Relaxed structures from a DFT study of these cases:
- an N dangling bond (backed by two Si) with added H near the interface of SiO2 on Si3N4
- an N dangling bond (backed by two Si) near the interface of SiO2 on Si3N4

They can include metastable forms and reference structures, such as a clean host or a free molecule. Learned potentials proposed many of the starting structures, and made any amorphous part.

A periodic cell (H10N81O75Si97, charge +1), relaxed in r2SCAN:
263
Lattice="11.3 0 0 0 11.3 0 0.0291 0.0511 25.4063" pbc="T T T"
O 6.274 10.181 0.028
Si 6.875 8.67 0.079
O 9.017 5.893 0.342
N 1.789 6.471 0.348
Si 3.218 9.719 0.294
O 10.537 10.581 0.312
N 10.709 7.882 0.406
Si 9.675 2.213 0.654
O 5.013 5.909 0.708
N 4.197 8.354 0.793
O 11.102 2.94 0.948
N 1.685 9.256 0.883
Si 6.115 4.764 0.984
Si 1.173 2.006 1.053
N 3.769 11.149 1.066
N 8.34 3.056 1.236
Si 5.508 10.926 1.206
Si 3.473 3.825 1.325
Si 10.029 6.62 1.375
N 6.278 1.042 1.57
N 6.679 7.978 1.634
O 2.561 2.531 1.698
N 5.092 3.498 1.682
N 9.284 0.839 1.817
Si 10.648 11.104 1.873
Si 7.794 1.566 2.031
N 11.217 5.54 2.028
Si 1.567 6.146 1.98
N 0.687 0.877 2.224
N 2.725 4.952 2.349
N 7.135 5.242 2.299
Si 5.128 8.423 2.304
Si 1.336 9.182 2.58
Si 5.534 2.151 2.687
Si 8.042 3.87 2.707
Si 7.37 6.89 2.736
N 5.255 10.064 2.733
N 9.109 7.116 2.873
H 10.302 9.031 2.904
N 11.008 9.759 2.864
Si 3.794 11.006 2.859
N 1.512 7.541 3.107
N 7.101 2.538 3.373
Si 10.97 4.662 3.482
N 2.428 10.167 3.514
N 4.333 1.258 3.618
N 9.451 3.912 3.745
N 4.901 7.405 3.684
Si 0.706 1.697 3.829
N 0.851 3.444 3.78
Si 2.379 4.247 3.858
H 9.691 1.779 4.041
N 6.533 7.368 4.166
N 10.458 1.278 4.458
Si 9.509 6.769 4.521
N 11.065 6.035 4.682
Si 1.326 6.92 4.746
N 2.388 5.656 4.771
N 1.967 1.133 4.9
N 3.44 3.518 4.995
Si 3.539 1.85 5.084
N 8.236 5.649 5.108
Si 1.923 10.699 5.095
H 7.445 2.38 5.193
Si 5.343 7.079 5.311
Si 8.851 4.078 5.373
N 0.354 10.395 5.684
Si 10.283 0.26 5.76
N 8.036 2.724 5.968
Si 3.311 4.969 5.976
N 4.91 5.592 6.113
N 9.33 7.64 6.064
N 1.879 7.698 6.232
N 3.114 10.109 6.238
N 8.924 10.617 6.283
H 5.58 10.633 6.441
H 10.535 5.242 6.481
N 5.165 8.194 6.629
N 4.188 1.507 6.667
Si 8.465 6.274 6.664
Si 3.405 8.496 6.818
N 9.685 4.81 6.898
Si 9.318 9.062 6.973
Si 4.307 11.11 6.972
N 10.707 0.854 7.287
N 2.302 5.177 7.395
Si 0.372 10.664 7.391
Si 7.433 2.452 7.57
Si 5.793 5.194 7.551
N 7.1 6.41 7.624
N 6.034 3.486 7.691
Si 1.843 6.798 7.759
Si 8.002 10.869 7.794
N 6.806 0.837 7.928
Si 6.42 8.071 7.93
N 7.76 9.123 7.856
N 10.784 9.312 7.982
Si 4.605 2.514 8.088
N 0.441 3.275 8.117
N 1.618 0.278 8.15
N 3.189 7.684 8.347
Si 0.482 1.569 8.353
Si 10.127 3.901 8.354
N 8.891 2.736 8.516
Si 1.891 4.074 8.617
N 4.208 10.836 8.7
N 3.157 3.022 8.855
N 4.868 5.495 8.928
N 0.569 6.941 8.945
N 8.905 11.193 9.216
Si 5.648 0.364 9.255
Si 0.254 8.614 9.321
Si 2.58 10.994 9.436
Si 4.303 7.009 9.48
N 5.647 8.115 9.507
Si 9.404 1.495 9.618
N 5.052 1.855 9.702
N 10.146 4.914 9.715
H 5.258 4.983 9.716
N 1.695 9.562 9.866
N 11.105 1.388 9.954
N 1.666 4.801 10.175
Si 0.236 5.762 10.252
N 6.475 10.651 10.302
Si 3.531 2.297 10.429
H 9.439 4.722 10.412
N 2.403 0.99 10.694
Si 8.054 11.198 10.702
N 10.906 8.695 10.9
Si 5.877 9.141 10.873
N 8.432 1.608 11.003
N 3.825 6.505 11.054
H 8.789 7.076 11.075
Si 0.645 0.893 11.374
Si 2.9 5.025 11.363
Si 1.174 9.233 11.478
N 3.663 3.49 11.702
Si 9.967 7.571 11.798
N 11.162 6.277 11.873
O 7.058 8.762 11.95
N 4.468 9.19 11.917
N 8.709 10.78 12.25
Si 3.757 7.657 12.337
N 0.931 10.7 12.275
N 2.029 8.033 12.415
Si 9.08 1.194 12.519
N 10.782 1.627 12.592
O 2.21 5.419 12.789
O 5.609 4.768 12.91
Si 1.149 6.633 12.965
Si 7.442 9.962 13.028
N 6.089 11.085 13.038
Si 4.538 3.562 13.251
N 9.621 8.197 13.346
Si 4.608 10.267 13.326
O 3.253 11.142 13.521
O 5.418 2.265 13.578
H 10.211 8.993 13.57
O 8.044 1.654 13.702
N 4.654 7.068 13.757
Si 1.689 10.763 13.807
Si 6.017 5.983 13.907
O 7.461 6.783 13.887
Si 6.505 1.165 13.975
Si 0.125 1.917 14.133
O 1.235 3.08 14.154
O 0.836 6.891 14.539
Si 8.415 7.965 14.541
O 0.895 0.577 14.626
O 3.619 3.77 14.611
O 1.508 9.438 14.682
N 7.573 9.468 14.671
N 4.849 9.565 14.903
O 10.279 2.245 15.199
O 6.213 5.17 15.306
Si 4.523 7.935 15.253
Si 2.264 3.295 15.408
O 6.375 0.551 15.485
Si 1.533 8.036 15.476
Si 6.282 10.208 15.65
O 3.055 7.645 15.84
O 9.122 7.775 15.974
O 2.445 1.871 16.22
O 5.649 7.41 16.321
O 1.524 4.355 16.437
Si 6.34 5.973 16.704
Si 10.252 2.005 16.796
O 10.503 5.78 16.811
O 0.819 8.24 16.896
O 8.759 1.539 17.127
O 0.097 0.965 17.236
Si 9.312 6.783 17.236
O 7.83 6.099 17.333
O 6.157 9.959 17.253
Si 1.703 0.9 17.351
Si 0.217 4.663 17.398
O 1.986 10.577 17.46
O 10.59 3.361 17.574
O 5.461 5.13 17.723
Si 1.232 9.267 18.099
O 4.684 2.776 18.332
Si 7.979 1.789 18.512
O 7.282 3.253 18.53
Si 5.836 10.774 18.625
O 6.838 0.708 18.7
O 2.263 1.579 18.715
Si 5.801 3.895 18.694
O 9.695 7.502 18.65
O 11.104 9.728 18.715
O 4.376 0.153 18.759
O 0.622 5.121 18.88
Si 3.83 1.641 19.114
O 2.104 8.417 19.198
Si 9.997 8.852 19.515
O 9.063 1.512 19.671
O 8.578 9.587 19.725
O 6.046 9.844 19.94
O 5.733 4.58 20.147
O 3.841 6.544 20.163
Si 0.758 4.974 20.482
Si 2.523 7.462 20.463
O 3.939 2.113 20.654
O 1.851 3.803 20.71
Si 7.405 9.842 20.828
O 1.33 6.44 20.928
Si 4.843 5.593 21.036
O 10.628 8.748 21.02
Si 9.002 0.993 21.202
O 10.672 4.541 21.265
O 10.295 0.082 21.542
Si 3.148 3.241 21.496
O 7.713 11.316 21.478
O 2.924 8.422 21.72
O 5.822 6.516 21.904
O 8.982 2.402 22.009
O 3.999 4.547 21.953
O 7.328 8.691 21.965
Si 10.891 9.978 22.073
O 1.174 10.258 22.306
Si 10.069 3.538 22.428
O 2.685 2.462 22.811
Si 6.827 7.386 22.803
Si 2.214 9.193 22.939
O 11.304 2.655 22.969
O 8.101 6.476 23.254
O 10.203 9.504 23.45
Si 1.417 2.925 23.664
O 9.374 4.316 23.678
O 1.434 4.609 23.74
O 1.283 8.154 23.784
O 3.65 6.541 23.977
O 3.229 9.819 24.053
N 6.08 7.806 24.286
Si 8.356 5.346 24.395
Si 2.522 5.5 24.567
H 9.609 1.764 24.694
O 1.513 1.87 24.901
O 6.942 4.719 24.947
Si 9.982 9.289 25.023
Si 4.704 7.171 25.076
O 3.329 4.232 25.187
O 8.442 8.944 25.182
Si 1.076 7.991 25.372

A periodic cell (H10N81O75Si97, charge +1), relaxed in r2SCAN:
263
Lattice="11.3 0 0 0 11.3 0 0.0291 0.0511 25.4063" pbc="T T T"
O 6.307 10.129 0.119
Si 6.867 8.606 0.24
N 1.816 6.47 0.329
Si 3.215 9.712 0.289
O 10.51 10.573 0.308
O 9.014 5.873 0.375
N 10.726 7.857 0.42
Si 9.658 2.232 0.658
O 4.996 5.917 0.777
N 4.188 8.353 0.8
O 11.089 2.956 0.945
N 1.675 9.266 0.864
Si 1.156 2.014 1.048
Si 6.115 4.783 1.045
N 3.776 11.137 1.076
N 8.311 3.064 1.233
Si 3.483 3.811 1.305
Si 5.508 10.9 1.251
Si 10.032 6.605 1.394
N 6.265 1.023 1.596
O 2.566 2.517 1.665
N 5.095 3.494 1.699
N 9.278 0.853 1.828
N 6.617 7.957 1.845
Si 10.636 11.107 1.862
Si 7.779 1.57 2.03
N 11.246 5.535 2.004
Si 1.589 6.142 1.956
N 0.669 0.886 2.217
N 2.736 4.941 2.323
N 7.119 5.247 2.389
Si 4.988 8.377 2.391
Si 1.321 9.195 2.561
Si 5.528 2.148 2.706
Si 8.052 3.863 2.728
N 5.184 10.043 2.759
Si 7.395 6.875 2.902
N 9.147 7.071 2.909
H 10.28 9.038 2.908
N 10.991 9.76 2.851
Si 3.754 11.027 2.877
N 1.534 7.552 3.065
N 7.101 2.531 3.376
Si 11.002 4.644 3.443
N 2.381 10.198 3.502
N 4.317 1.262 3.629
N 0.885 3.443 3.749
N 9.483 3.896 3.697
Si 0.707 1.71 3.826
Si 2.408 4.244 3.837
N 4.45 7.537 3.751
H 9.685 1.579 3.879
N 10.46 1.322 4.468
Si 9.693 6.764 4.545
N 11.192 6.03 4.646
N 6.837 7.133 4.584
N 2.446 5.662 4.734
Si 1.408 6.938 4.707
N 1.953 1.146 4.905
N 3.44 3.513 4.993
Si 3.528 1.853 5.104
Si 1.896 10.715 5.092
H 7.386 2.413 5.192
Si 5.204 7.121 5.174
N 8.538 5.555 5.266
Si 9.037 3.922 5.393
N 0.33 10.401 5.672
Si 10.284 0.306 5.773
N 9.251 7.822 5.845
N 8.031 2.681 5.947
Si 3.304 4.962 5.973
Si 7.818 6.85 6.009
N 4.862 5.626 6.076
N 1.879 7.71 6.204
N 3.087 10.145 6.23
H 10.908 4.914 6.277
N 8.912 10.697 6.28
H 5.56 10.657 6.441
N 10.201 4.249 6.591
N 5.099 8.235 6.563
N 4.181 1.53 6.685
Si 3.381 8.524 6.784
Si 9.3 9.112 6.918
Si 4.287 11.13 6.978
N 10.746 0.866 7.293
N 2.264 5.175 7.372
Si 0.372 10.649 7.374
Si 5.79 5.258 7.485
N 7.014 6.544 7.456
Si 7.449 2.482 7.553
N 6.057 3.536 7.669
Si 1.832 6.811 7.736
N 7.702 9.166 7.766
Si 7.977 10.908 7.765
N 6.79 0.872 7.93
Si 6.332 8.137 7.89
N 10.761 9.306 7.957
Si 4.657 2.545 8.096
N 1.634 0.225 8.152
N 0.553 3.187 8.247
Si 10.223 3.819 8.241
N 3.179 7.695 8.321
Si 0.524 1.505 8.402
N 8.915 2.732 8.493
Si 1.947 4.081 8.638
N 4.213 10.845 8.705
N 3.236 3.08 8.879
N 4.897 5.537 8.894
N 0.587 6.97 8.935
N 8.883 11.194 9.197
Si 5.654 0.376 9.255
Si 0.239 8.623 9.31
Si 2.593 10.976 9.448
N 10.191 4.909 9.55
Si 4.291 7.024 9.465
N 5.614 8.152 9.489
Si 9.395 1.496 9.606
N 5.08 1.866 9.717
H 5.266 4.992 9.667
N 1.691 9.556 9.873
N 11.09 1.315 9.968
H 9.333 4.907 10.085
N 1.68 4.829 10.169
Si 0.231 5.765 10.2
N 6.471 10.655 10.302
Si 3.554 2.307 10.434
N 2.404 1.003 10.68
Si 8.051 11.197 10.693
N 10.89 8.703 10.891
Si 5.859 9.153 10.869
N 8.429 1.604 10.994
N 3.83 6.51 11.046
H 8.775 7.075 11.037
Si 0.641 0.883 11.389
Si 2.903 5.032 11.366
Si 1.161 9.227 11.477
N 3.657 3.493 11.715
N 11.143 6.267 11.83
Si 9.951 7.564 11.771
O 7.038 8.76 11.945
N 4.451 9.196 11.92
N 8.699 10.777 12.245
Si 3.746 7.658 12.333
N 0.934 10.694 12.281
N 2.013 8.024 12.406
Si 9.072 1.193 12.512
N 10.776 1.622 12.6
O 2.197 5.419 12.787
O 5.599 4.764 12.923
Si 1.124 6.625 12.944
Si 7.43 9.959 13.021
N 6.079 11.084 13.04
Si 4.527 3.56 13.264
N 9.605 8.182 13.326
Si 4.598 10.268 13.331
H 10.188 8.988 13.536
O 3.246 11.148 13.532
O 5.406 2.263 13.594
O 8.036 1.653 13.696
N 4.642 7.07 13.757
Si 1.684 10.762 13.815
Si 6.002 5.983 13.915
O 7.449 6.775 13.893
Si 6.498 1.163 13.976
Si 0.112 1.912 14.144
O 1.215 3.082 14.172
O 0.809 6.89 14.52
Si 8.408 7.959 14.533
O 0.886 0.574 14.634
O 3.604 3.769 14.622
O 1.501 9.432 14.68
N 7.565 9.461 14.665
N 4.838 9.563 14.908
O 10.263 2.233 15.21
O 6.188 5.174 15.319
Si 4.504 7.933 15.255
Si 2.25 3.297 15.42
O 6.376 0.545 15.486
Si 1.51 8.027 15.466
Si 6.277 10.202 15.651
O 3.032 7.635 15.833
O 9.121 7.777 15.967
O 2.43 1.873 16.232
O 5.624 7.412 16.332
O 1.516 4.36 16.451
Si 6.325 5.98 16.715
Si 10.24 2.007 16.809
O 10.495 5.788 16.823
O 0.797 8.243 16.888
O 8.748 1.549 17.15
Si 9.302 6.793 17.237
O 0.084 0.969 17.255
O 7.82 6.111 17.331
O 6.155 9.959 17.256
Si 1.691 0.9 17.364
Si 0.206 4.669 17.408
O 1.967 10.576 17.472
O 10.579 3.367 17.58
O 5.464 5.138 17.75
Si 1.212 9.261 18.099
O 4.684 2.79 18.357
Si 7.971 1.788 18.538
O 7.279 3.255 18.577
Si 5.829 10.771 18.63
O 6.831 0.704 18.713
O 2.259 1.58 18.725
Si 5.8 3.908 18.728
O 9.672 7.51 18.657
O 11.091 9.718 18.738
O 4.371 0.159 18.759
O 0.606 5.125 18.893
Si 3.827 1.646 19.122
O 2.091 8.401 19.187
Si 9.979 8.849 19.54
O 9.054 1.493 19.696
O 8.559 9.579 19.772
O 6.028 9.836 19.946
O 5.732 4.605 20.179
O 3.843 6.564 20.207
Si 0.743 4.979 20.495
Si 2.509 7.471 20.47
O 3.931 2.115 20.664
O 1.838 3.808 20.721
O 1.323 6.442 20.94
Si 7.371 9.842 20.858
O 10.608 8.739 21.047
Si 4.839 5.606 21.08
Si 8.964 0.99 21.231
O 10.655 4.549 21.28
Si 3.136 3.241 21.503
O 7.662 11.326 21.496
O 10.234 0.063 21.607
O 2.887 8.464 21.708
O 8.951 2.409 22.021
O 3.985 4.546 21.972
O 5.808 6.518 21.978
O 7.281 8.707 22.017
Si 10.83 9.956 22.126
Si 10.043 3.543 22.438
O 1.107 10.266 22.374
O 2.666 2.45 22.81
Si 6.825 7.392 22.867
Si 2.184 9.206 22.946
O 11.281 2.659 22.971
O 8.114 6.487 23.283
O 10.108 9.448 23.485
Si 1.398 2.918 23.659
O 9.348 4.31 23.697
O 1.436 4.602 23.744
O 1.274 8.14 23.776
O 3.678 6.532 23.98
O 3.221 9.822 24.05
Si 8.346 5.35 24.425
N 6.12 7.766 24.39
Si 2.54 5.489 24.553
H 9.597 1.763 24.705
O 1.484 1.862 24.895
O 6.925 4.755 24.996
Si 4.699 7.156 25.112
Si 9.956 9.253 25.071
O 3.358 4.224 25.166
Si 1.081 7.981 25.366
O 8.448 8.866 25.392

A periodic cell (H10N81O75Si97, charge +1, net moment 2 μB), relaxed in r2SCAN:
263
Lattice="11.3 0 0 0 11.3 0 0.0291 0.0511 25.4063" pbc="T T T"
O 8.414 8.812 -0.002
O 6.303 10.123 0.137
Si 6.863 8.601 0.249
N 1.811 6.473 0.325
Si 3.206 9.724 0.29
O 10.498 10.579 0.309
O 9.003 5.88 0.382
N 10.721 7.859 0.423
Si 9.646 2.241 0.661
O 4.987 5.922 0.79
N 4.176 8.353 0.802
O 11.081 2.957 0.939
N 1.667 9.272 0.862
Si 1.15 2.018 1.046
Si 6.114 4.792 1.06
N 3.776 11.139 1.081
N 8.299 3.073 1.241
Si 3.48 3.815 1.301
Si 5.505 10.898 1.268
Si 10.029 6.606 1.399
N 6.261 1.022 1.608
O 2.559 2.525 1.661
N 5.091 3.499 1.706
N 9.272 0.863 1.835
N 6.602 7.945 1.849
Si 10.629 11.113 1.862
Si 7.772 1.577 2.039
N 11.239 5.525 1.995
Si 1.575 6.145 1.95
N 0.664 0.892 2.218
N 2.736 4.952 2.316
N 7.112 5.259 2.413
Si 4.983 8.39 2.372
Si 1.308 9.196 2.56
Si 5.521 2.151 2.712
Si 8.046 3.87 2.74
N 5.175 10.037 2.787
Si 7.401 6.894 2.927
N 9.154 7.071 2.921
H 10.269 9.045 2.91
N 10.98 9.767 2.851
Si 3.743 11.025 2.878
N 1.508 7.554 3.055
N 7.093 2.536 3.384
Si 11.005 4.638 3.435
N 2.367 10.202 3.499
N 4.308 1.264 3.629
N 0.894 3.446 3.747
N 9.489 3.887 3.693
Si 0.708 1.714 3.828
Si 2.415 4.255 3.834
N 4.364 7.664 3.815
H 9.691 1.547 3.862
N 10.461 1.331 4.474
N 11.208 6.014 4.645
Si 9.71 6.747 4.554
N 6.848 7.196 4.6
N 2.479 5.686 4.715
Si 1.412 6.941 4.697
N 1.951 1.15 4.908
N 3.442 3.52 4.992
Si 3.525 1.858 5.105
Si 1.892 10.718 5.09
H 7.399 2.402 5.193
Si 5.235 7.147 5.192
N 8.559 5.525 5.275
Si 9.058 3.899 5.393
N 0.33 10.399 5.672
Si 10.287 0.306 5.774
N 8.047 2.664 5.948
N 9.265 7.798 5.854
Si 3.313 4.973 5.966
Si 7.821 6.834 5.991
N 4.876 5.637 6.06
N 1.871 7.71 6.201
N 3.087 10.148 6.224
H 10.937 4.889 6.274
N 8.918 10.688 6.274
H 5.56 10.658 6.428
N 10.224 4.232 6.591
N 5.092 8.25 6.562
N 4.184 1.531 6.681
Si 3.367 8.528 6.779
Si 9.307 9.102 6.913
Si 4.288 11.131 6.972
N 10.748 0.863 7.296
N 2.267 5.173 7.362
N 7.016 6.546 7.445
Si 0.371 10.646 7.375
Si 5.8 5.257 7.476
Si 7.458 2.476 7.552
N 6.066 3.535 7.66
Si 1.831 6.807 7.73
N 7.709 9.163 7.761
Si 7.985 10.904 7.761
N 6.795 0.867 7.923
Si 6.345 8.138 7.892
N 10.765 9.301 7.955
N 1.638 0.219 8.15
Si 4.665 2.545 8.092
N 0.564 3.18 8.247
Si 10.236 3.81 8.246
N 3.183 7.692 8.311
Si 0.53 1.5 8.404
N 8.922 2.728 8.495
Si 1.954 4.079 8.631
N 4.218 10.842 8.699
N 3.248 3.083 8.876
N 4.9 5.538 8.879
N 0.592 6.967 8.934
Si 5.659 0.372 9.249
N 8.887 11.187 9.194
Si 0.244 8.62 9.309
Si 2.597 10.973 9.445
N 10.198 4.906 9.549
Si 4.294 7.021 9.458
N 5.618 8.15 9.484
Si 9.402 1.487 9.604
H 5.254 4.981 9.65
N 5.088 1.864 9.711
N 1.697 9.552 9.871
N 11.094 1.309 9.969
H 9.34 4.904 10.082
N 1.688 4.829 10.163
Si 0.238 5.762 10.199
N 6.474 10.651 10.298
Si 3.561 2.304 10.428
N 2.411 1 10.675
Si 8.055 11.191 10.689
N 10.895 8.7 10.89
Si 5.862 9.151 10.866
N 8.433 1.598 10.992
N 3.837 6.507 11.04
H 8.781 7.072 11.035
Si 0.645 0.88 11.387
Si 2.908 5.029 11.361
Si 1.167 9.225 11.475
N 3.662 3.489 11.711
N 11.149 6.264 11.829
Si 9.957 7.56 11.77
O 7.04 8.755 11.942
N 4.454 9.193 11.916
N 8.703 10.772 12.242
Si 3.75 7.654 12.329
N 0.94 10.691 12.279
N 2.019 8.02 12.404
Si 9.076 1.188 12.509
N 10.779 1.617 12.6
O 2.204 5.416 12.783
O 5.602 4.76 12.923
Si 1.13 6.621 12.941
Si 7.433 9.955 13.018
N 6.082 11.081 13.036
Si 4.529 3.556 13.262
N 9.609 8.178 13.325
Si 4.601 10.265 13.328
H 10.191 8.983 13.536
O 3.25 11.147 13.53
O 5.409 2.259 13.592
O 8.038 1.649 13.692
N 4.645 7.067 13.754
Si 1.689 10.76 13.813
Si 6.005 5.979 13.915
O 7.452 6.77 13.893
Si 6.501 1.159 13.973
Si 0.113 1.909 14.143
O 1.213 3.082 14.174
O 0.814 6.887 14.518
Si 8.41 7.955 14.532
O 0.891 0.572 14.634
O 3.605 3.764 14.62
O 1.506 9.43 14.678
N 7.566 9.458 14.662
N 4.84 9.56 14.905
O 10.263 2.227 15.21
O 6.189 5.172 15.319
Si 4.506 7.931 15.252
Si 2.251 3.296 15.42
O 6.379 0.541 15.483
Si 1.514 8.025 15.465
Si 6.278 10.2 15.648
O 3.036 7.632 15.832
O 9.122 7.775 15.967
O 2.43 1.873 16.233
O 5.627 7.411 16.329
O 1.518 4.361 16.453
Si 6.326 5.978 16.714
Si 10.24 2.006 16.808
O 10.497 5.788 16.823
O 0.798 8.242 16.886
O 8.747 1.551 17.152
Si 9.303 6.792 17.237
O 0.083 0.967 17.256
O 7.821 6.109 17.33
O 6.154 9.958 17.254
Si 1.69 0.899 17.364
Si 0.208 4.669 17.408
O 1.966 10.575 17.473
O 10.581 3.367 17.577
O 5.465 5.14 17.751
Si 1.21 9.259 18.098
O 4.682 2.792 18.358
Si 7.97 1.789 18.54
O 7.277 3.255 18.581
Si 5.828 10.771 18.627
O 6.831 0.703 18.712
O 2.257 1.579 18.726
Si 5.798 3.91 18.73
O 9.671 7.509 18.658
O 11.088 9.716 18.737
O 4.371 0.16 18.757
O 0.602 5.124 18.895
Si 3.825 1.647 19.121
O 2.087 8.399 19.187
Si 9.977 8.848 19.541
O 9.051 1.494 19.699
O 8.557 9.578 19.775
O 6.025 9.836 19.944
O 5.729 4.607 20.181
O 3.839 6.565 20.21
Si 0.738 4.979 20.497
Si 2.505 7.472 20.471
O 3.927 2.116 20.664
O 1.832 3.808 20.723
O 1.319 6.443 20.942
Si 7.366 9.843 20.858
O 10.606 8.742 21.05
Si 4.834 5.606 21.082
Si 8.957 0.992 21.234
O 10.649 4.552 21.284
Si 3.131 3.241 21.503
O 7.656 11.327 21.496
O 10.227 0.065 21.613
O 2.881 8.468 21.709
O 8.943 2.413 22.024
O 3.979 4.545 21.973
O 5.801 6.518 21.983
O 7.272 8.71 22.019
Si 10.824 9.957 22.131
Si 10.035 3.547 22.441
O 1.1 10.271 22.379
O 2.658 2.448 22.808
Si 6.817 7.395 22.87
Si 2.179 9.21 22.947
O 11.271 2.662 22.975
O 8.107 6.492 23.288
O 10.101 9.447 23.488
Si 1.392 2.917 23.658
O 9.337 4.314 23.7
O 1.431 4.601 23.744
O 1.268 8.142 23.775
O 3.676 6.533 23.981
O 3.218 9.823 24.051
Si 8.338 5.356 24.431
N 6.113 7.768 24.396
Si 2.535 5.49 24.552
H 9.575 1.77 24.709
O 1.479 1.861 24.894
O 6.917 4.767 25.008
Si 4.694 7.154 25.114
Si 9.95 9.254 25.076
O 3.359 4.227 25.161
Si 1.075 7.985 25.364
